Relaxed surfaces of CuMnSe2 (I-42d)

Miller indices refer to the conventional cell with roughly a = 5.6 Å, c = 11.2 Å. A slab's termination, or an adsorbate's site, needn't be the most stable one. Unless it was free, the lattice is the bulk crystal's, which may come from another functional.

A (213) slab (10 Cu, 10 Mn and 20 Se atoms, net moment 40 μB), relaxed in r2SCAN with the first 16 atoms held:
40
Lattice="6.9026 0 0 2.2758 12.3253 0 0 0 24.4264" pbc="T T F"
Se 3.5 8.98 10.215
Mn 4.627 6.793 10.504
Se 6.891 10.869 10.82
Mn 8.078 8.705 11.025
Se 1.164 0.355 11.314
Cu 4.627 10.617 11.547
Se 4.676 2.289 11.753
Cu 5.802 0.203 12.069
Se 1.224 4.302 12.302
Mn 2.351 2.115 12.591
Se 4.615 6.192 12.907
Mn 5.802 4.027 13.112
Se 8.067 8.002 13.401
Cu 2.351 5.939 13.634
Se 4.676 9.937 13.84
Cu 5.802 7.85 14.156
Se 5.777 9.983 6.898
Se 2.284 11.776 7.596
Se 3.462 1.373 8.218
Cu 3.869 10.216 8.203
Mn 6.878 11.556 8.374
Cu 5.719 8.623 8.734
Se 6.883 3.173 8.794
Mn 1.171 1.117 8.945
Se 3.486 5.071 9.297
Cu 4.636 3.02 9.458
Se 6.954 6.928 9.703
Cu 1.269 4.747 9.935
Mn 5.968 11.966 13.549
Se 8.239 11.995 14.44
Mn 2.354 9.791 14.749
Cu 7.133 1.649 14.826
Se 2.538 1.375 14.971
Cu 3.68 3.379 15.2
Mn 7.098 5.782 15.312
Se 5.98 3.523 15.557
Mn 3.752 7.233 15.834
Se 2.469 5.18 16.034
Se 6.013 7.553 16.576
Se 2.371 8.835 16.928

A (102) slab (12 Cu, 12 Mn and 24 Se atoms, net moment 48 μB), relaxed in r2SCAN with the first 16 atoms held:
48
Lattice="5.6052 0 0 0 15.9192 0 0 0 24.3344" pbc="T T F"
Se 1.401 0.068 11.12
Cu 2.803 2.006 11.172
Se 1.475 3.996 11.172
Cu 2.803 5.986 11.172
Se 1.401 7.924 11.225
Mn 2.803 9.966 11.172
Se 1.327 11.956 11.172
Mn 2.803 13.946 11.172
Se 4.204 6.054 13.109
Mn 0 0.033 13.162
Se 4.13 2.022 13.162
Mn 0 4.012 13.162
Cu 0 7.992 13.162
Se 4.278 9.982 13.162
Cu 0 11.972 13.162
Se 4.204 13.91 13.215
Se 1.19 15.854 6.926
Se 1.322 11.838 7.012
Se 1.393 3.898 7.103
Se 1.455 7.923 7.13
Cu 2.313 5.891 7.841
Mn 2.269 13.875 7.832
Cu 2.353 9.936 7.852
Mn 2.235 1.804 8.079
Cu 0.147 11.933 9.047
Cu 0.116 15.87 9.042
Mn 0.021 4.038 9.119
Mn 0.09 7.988 9.105
Se 4.184 6.029 9.227
Se 4.265 10.015 9.173
Se 4.306 13.891 9.209
Se 4.334 1.925 9.328
Se 1.531 12.053 15.006
Se 1.503 0.087 15.126
Se 1.381 7.949 15.107
Se 1.463 3.963 15.161
Mn 2.892 5.991 15.23
Mn 2.823 9.941 15.216
Cu 2.949 2.045 15.288
Cu 2.918 14.027 15.293
Mn 5.038 12.174 16.256
Mn 5.071 0.103 16.502
Cu 5.156 4.042 16.482
Cu 5.115 8.087 16.494
Se 4.258 6.055 17.204
Se 4.195 10.081 17.231
Se 4.125 2.14 17.322
Se 3.992 14.043 17.409
